Relaxed structures: P63/m Si3N4(0001) on F-43m GaP(111)A

1 cell of Si3N4(0001) on 4 of GaP(111)A, with [2-1-10] along [10-1]; the film is strained by +1.2% and +1.2% in the plane and −0.3% along its normal. The learned potential PET-MAD placed the film on the substrate, for up to three pairs of terminations. DFT then relaxed up to 6 Å on each side of the interface, with the rest of the substrate held and the rest of the film rigid, and the same atoms of each slab alone.

The interface (32 Ga, 52 N, 32 P and 39 Si atoms), relaxed in r2SCAN+rVV10:
155
Lattice="7.6854 0 0 3.8427 6.6558 0 0 0 56" pbc="T T F"
Ga 1.925 3.334 6.562
P 5.766 1.111 7.536
P 1.926 1.246 7.724
P 3.732 4.375 7.727
P 7.801 4.374 7.724
Ga 5.766 5.552 8.064
Ga 3.982 2.147 8.591
Ga 7.555 2.144 8.589
Ga 9.61 5.703 8.59
P 5.767 5.546 10.628
P 3.852 2.216 10.916
P 7.68 2.214 10.915
P 9.609 5.557 10.915
Ga 1.923 3.331 11.627
Ga 5.766 3.366 11.612
Ga 3.878 6.638 11.612
Ga 7.656 6.639 11.612
P 0 0 13.979
P 3.843 0 13.979
P 1.921 3.328 13.979
P 5.764 3.328 13.979
Ga 1.921 1.109 14.764
Ga 5.764 1.109 14.764
Ga 3.843 4.437 14.764
Ga 7.685 4.437 14.764
P 1.921 1.109 17.117
P 5.764 1.109 17.117
P 3.843 4.437 17.117
P 7.685 4.437 17.117
Ga 3.843 2.219 17.901
Ga 7.685 2.219 17.901
Ga 5.764 5.546 17.901
Ga 9.607 5.546 17.901
P 3.843 2.219 20.254
P 7.685 2.219 20.254
P 5.764 5.546 20.254
P 9.607 5.546 20.254
Ga 0 0 21.039
Ga 3.843 0 21.039
Ga 1.921 3.328 21.039
Ga 5.764 3.328 21.039
P 0 0 23.392
P 3.843 0 23.392
P 1.921 3.328 23.392
P 5.764 3.328 23.392
Ga 1.921 1.109 24.176
Ga 5.764 1.109 24.176
Ga 3.843 4.437 24.176
Ga 7.685 4.437 24.176
P 5.712 1.016 26.507
P 1.868 1.199 26.507
P 3.948 4.435 26.507
P 7.685 4.437 26.606
Ga 3.843 2.216 27.264
Ga 7.552 2.172 27.321
Ga 9.714 5.452 27.322
Ga 5.79 5.684 27.322
P 3.842 2.212 29.551
P 7.266 2.153 29.695
P 9.863 5.205 29.695
P 5.924 5.929 29.695
Ga 9.39 2.982 30.178
Ga 5.579 3.675 30.18
Ga 8.084 6.631 30.179
Si 7.581 1.692 31.967
N 9.078 2.466 31.992
N 5.287 4.206 31.993
Si 10.107 5.71 31.965
Si 5.365 5.889 31.966
N 3.842 6.649 32.023
N 8.689 6.619 31.992
N 3.842 2.212 33.33
Si 4.014 0.487 33.368
N 6.651 2.192 33.354
Si 2.262 2.925 33.367
Si 5.25 3.223 33.368
N 10.14 4.654 33.352
N 6.263 6.445 33.353
Si 7.495 1.725 34.817
N 9.082 2.456 34.818
N 5.276 4.207 34.819
Si 10.123 5.618 34.816
Si 5.437 5.947 34.817
N 3.842 6.649 34.834
N 8.696 6.627 34.818
Si 4.042 0.478 36.263
N 3.843 2.212 36.259
N 6.658 2.227 36.26
Si 2.242 2.904 36.263
Si 5.243 3.251 36.264
N 10.108 4.641 36.258
N 6.291 6.421 36.26
Si 7.482 1.727 37.71
N 9.075 2.441 37.707
N 5.27 4.221 37.71
Si 10.13 5.606 37.706
Si 5.444 5.958 37.708
N 3.842 6.649 37.708
N 8.712 6.628 37.707
Si 4.045 0.479 39.154
N 3.843 2.212 39.155
N 6.659 2.233 39.156
Si 2.24 2.901 39.154
Si 5.242 3.253 39.157
N 10.104 4.639 39.154
N 6.295 6.419 39.155
Si 7.482 1.727 40.604
N 9.075 2.441 40.601
N 5.27 4.221 40.604
Si 10.13 5.606 40.6
Si 5.444 5.958 40.602
N 3.842 6.649 40.602
N 8.712 6.628 40.601
Si 4.045 0.479 42.048
N 3.843 2.212 42.049
Si 2.24 2.901 42.048
N 10.104 4.639 42.048
N 6.295 6.419 42.049
N 6.659 2.233 42.05
Si 5.242 3.253 42.051
Si 7.482 1.727 43.498
N 9.075 2.441 43.495
N 5.27 4.221 43.498
Si 10.13 5.606 43.494
Si 5.444 5.958 43.496
N 3.842 6.649 43.496
N 8.712 6.628 43.495
Si 4.041 0.482 44.944
N 3.844 2.211 44.941
N 6.653 2.218 44.933
Si 2.246 2.901 44.945
Si 5.24 3.249 44.947
N 10.117 4.641 44.93
N 6.284 6.431 44.931
Si 10.098 5.619 46.349
Si 5.446 5.926 46.35
Si 7.507 1.745 46.352
N 9.084 2.485 46.398
N 5.302 4.191 46.399
N 3.841 6.649 46.416
N 8.668 6.612 46.396
N 6.637 2.143 47.822
N 10.186 4.665 47.819
N 6.226 6.479 47.82
Si 4.024 0.485 47.916
N 3.844 2.21 47.867
Si 2.259 2.913 47.917
Si 5.245 3.233 47.918
Si 7.735 1.677 49.033
Si 5.279 5.76 49.036
Si 10.04 5.85 49.03
N 1.427 2.444 49.297
N 5.259 4.184 49.302
N 8.684 6.653 49.299
N 3.841 6.646 49.489

The strained slab of P63/m Si3N4(0001) alone (52 N and 39 Si atoms), relaxed in r2SCAN+rVV10:
91
Lattice="7.6854 0 0 3.8427 6.6558 0 0 0 32" pbc="T T F"
N 3.842 6.647 7.088
N 1.418 2.442 7.296
N 5.255 4.193 7.297
N 8.696 6.652 7.296
Si 7.72 1.677 7.542
Si 5.285 5.773 7.541
Si 10.049 5.835 7.541
Si 4.028 0.482 8.678
N 3.842 2.21 8.72
Si 2.252 2.913 8.678
Si 5.246 3.235 8.679
N 6.644 2.155 8.772
N 10.174 4.665 8.77
N 6.236 6.467 8.771
Si 7.506 1.74 10.241
N 9.083 2.48 10.197
N 5.298 4.191 10.198
Si 10.102 5.619 10.239
Si 5.445 5.927 10.24
N 3.842 6.647 10.181
N 8.673 6.614 10.197
Si 4.043 0.48 11.649
Si 2.244 2.9 11.648
Si 5.239 3.249 11.649
N 3.842 2.21 11.657
N 6.654 2.218 11.666
N 10.115 4.641 11.664
N 6.286 6.427 11.665
Si 7.482 1.725 13.106
N 9.075 2.439 13.104
N 5.27 4.219 13.106
Si 10.13 5.604 13.103
Si 5.444 5.956 13.104
N 3.842 6.647 13.104
N 8.712 6.626 13.104
Si 4.045 0.478 14.551
N 3.843 2.21 14.552
N 6.659 2.232 14.553
Si 2.24 2.899 14.551
Si 5.242 3.252 14.553
N 10.103 4.637 14.55
N 6.295 6.418 14.552
Si 7.482 1.725 16
N 9.075 2.439 15.998
N 5.27 4.219 16
Si 10.13 5.604 15.997
Si 5.444 5.956 15.998
N 3.842 6.647 15.998
N 8.712 6.626 15.998
Si 4.045 0.478 17.445
N 3.843 2.21 17.446
N 6.659 2.232 17.447
Si 2.24 2.899 17.445
Si 5.242 3.252 17.447
N 10.103 4.637 17.444
N 6.295 6.418 17.446
Si 7.482 1.725 18.894
N 9.075 2.439 18.892
N 5.27 4.219 18.894
Si 10.13 5.604 18.891
Si 5.444 5.956 18.892
N 3.842 6.647 18.892
N 8.712 6.626 18.892
Si 4.041 0.48 20.341
N 3.844 2.209 20.337
N 6.653 2.216 20.33
Si 2.246 2.9 20.341
Si 5.24 3.247 20.343
N 10.117 4.639 20.327
N 6.284 6.429 20.328
Si 7.507 1.744 21.748
Si 10.098 5.617 21.745
Si 5.446 5.924 21.746
N 9.084 2.483 21.795
N 5.302 4.189 21.796
N 3.841 6.648 21.812
N 8.668 6.61 21.793
N 6.637 2.141 23.218
N 10.186 4.664 23.216
N 6.225 6.477 23.217
Si 4.024 0.484 23.312
N 3.844 2.209 23.264
Si 2.259 2.912 23.313
Si 5.245 3.232 23.315
Si 7.735 1.675 24.43
Si 5.279 5.759 24.433
Si 10.04 5.849 24.426
N 1.427 2.442 24.693
N 5.259 4.183 24.699
N 8.684 6.651 24.696
N 3.841 6.645 24.885

The interface (32 Ga, 52 N, 32 P and 39 Si atoms), relaxed in r2SCAN+rVV10:
155
Lattice="7.6854 0 0 3.8427 6.6558 0 0 0 56" pbc="T T F"
P 1.968 1.134 6.548
P 5.723 1.132 6.547
P 3.847 4.384 6.544
Ga 3.846 2.219 7.543
Ga 7.689 1.789 7.564
Ga 5.399 5.758 7.559
Ga 9.983 5.757 7.562
P 3.846 2.219 9.902
P 7.688 2.243 9.883
P 5.787 5.536 9.882
P 9.59 5.536 9.881
Ga 0.003 0.001 10.673
Ga 3.846 0.019 10.668
Ga 1.941 3.321 10.669
Ga 5.75 3.321 10.669
P 0 0 13.03
P 3.843 0 13.03
P 1.921 3.328 13.03
P 5.764 3.328 13.03
Ga 1.921 1.109 13.815
Ga 5.764 1.109 13.815
Ga 3.843 4.437 13.815
Ga 7.685 4.437 13.815
P 1.921 1.109 16.168
P 5.764 1.109 16.168
P 3.843 4.437 16.168
P 7.685 4.437 16.168
Ga 3.843 2.219 16.952
Ga 7.685 2.219 16.952
Ga 5.764 5.546 16.952
Ga 9.607 5.546 16.952
P 3.843 2.219 19.306
P 7.685 2.219 19.306
P 5.764 5.546 19.306
P 9.607 5.546 19.306
Ga 0 0 20.09
Ga 3.843 0 20.09
Ga 1.921 3.328 20.09
Ga 5.764 3.328 20.09
P 0 0 22.443
P 3.843 0 22.443
P 1.921 3.328 22.443
P 5.764 3.328 22.443
Ga 1.921 1.109 23.227
Ga 5.764 1.109 23.227
Ga 3.843 4.437 23.227
Ga 7.685 4.437 23.227
P 7.708 4.447 25.518
P 1.938 1.141 25.582
P 5.721 1.077 25.595
P 3.852 4.426 25.638
Ga 7.647 2.237 26.231
Ga 5.817 5.564 26.29
Ga 9.587 5.516 26.43
Ga 3.848 2.209 26.51
P 7.67 2.188 28.516
P 5.92 5.596 28.622
P 9.534 5.388 28.805
P 3.815 2.223 28.996
Ga 3.786 6.546 29.109
Ga 5.838 3.384 29.236
Ga 7.818 6.644 29.84
Ga 9.457 3.202 29.858
P 1.14 0.551 30.854
N 6.347 3.791 31.607
N 7.733 6.218 31.832
Si 8.078 3.11 31.874
N 3.547 3.757 31.945
Si 6.118 5.63 31.951
N 7.889 1.379 32.059
Si 4.936 2.974 32.181
Si 4.766 0.005 33.257
Si 2.71 4.249 33.326
N 10.206 5.986 33.296
Si 7.747 0.35 33.424
N 5.027 1.757 33.368
N 8.765 3.618 33.394
N 5.318 5.958 33.457
Si 7.963 3.067 34.822
N 3.52 3.72 34.82
N 6.353 3.755 34.779
N 7.772 6.233 34.775
N 7.789 1.33 34.856
Si 4.948 2.718 34.85
Si 6.189 5.497 34.851
Si 4.769 0.003 36.249
Si 7.772 0.356 36.286
N 4.947 1.742 36.275
N 8.803 3.541 36.273
Si 2.721 4.236 36.269
N 5.349 5.99 36.287
N 10.216 5.971 36.257
N 7.798 1.326 37.721
Si 4.973 2.712 37.718
Si 7.972 3.063 37.719
N 3.556 3.733 37.719
N 6.371 3.755 37.719
Si 6.168 5.488 37.721
N 7.761 6.202 37.719
Si 4.769 0.007 39.166
Si 7.771 0.359 39.168
N 4.947 1.744 39.165
N 8.823 3.525 39.167
Si 2.731 4.241 39.166
N 5.345 5.995 39.168
N 10.214 5.973 39.166
N 7.798 1.326 40.615
Si 4.973 2.712 40.612
Si 7.972 3.063 40.614
N 3.556 3.733 40.613
N 6.371 3.755 40.613
Si 6.168 5.488 40.615
N 7.761 6.202 40.613
Si 4.769 0.007 42.06
Si 7.771 0.359 42.062
N 4.947 1.744 42.059
N 8.823 3.525 42.06
Si 2.731 4.241 42.06
N 5.345 5.995 42.062
N 10.214 5.973 42.06
N 7.798 1.326 43.509
Si 4.973 2.712 43.506
Si 7.972 3.063 43.507
N 3.556 3.733 43.507
N 6.371 3.755 43.507
Si 6.168 5.488 43.509
N 7.761 6.202 43.507
N 4.96 1.746 44.942
N 8.812 3.536 44.943
N 5.339 5.979 44.944
Si 4.774 0.007 44.956
Si 7.769 0.354 44.958
Si 2.727 4.243 44.956
N 10.215 5.972 44.952
N 7.831 1.296 46.411
Si 4.942 2.725 46.36
Si 7.975 3.031 46.361
N 3.511 3.718 46.408
N 6.37 3.755 46.427
Si 6.193 5.506 46.363
N 7.77 6.246 46.41
N 5.03 1.771 47.831
N 8.754 3.585 47.832
N 5.323 5.904 47.833
Si 4.788 0.019 47.928
Si 7.773 0.339 47.93
Si 2.71 4.247 47.927
N 10.215 5.972 47.879
Si 7.808 2.866 49.047
Si 4.883 2.956 49.041
Si 6.421 5.439 49.045
N 7.788 1.29 49.314
N 3.527 3.759 49.311
N 7.798 6.205 49.308
N 6.369 3.752 49.5
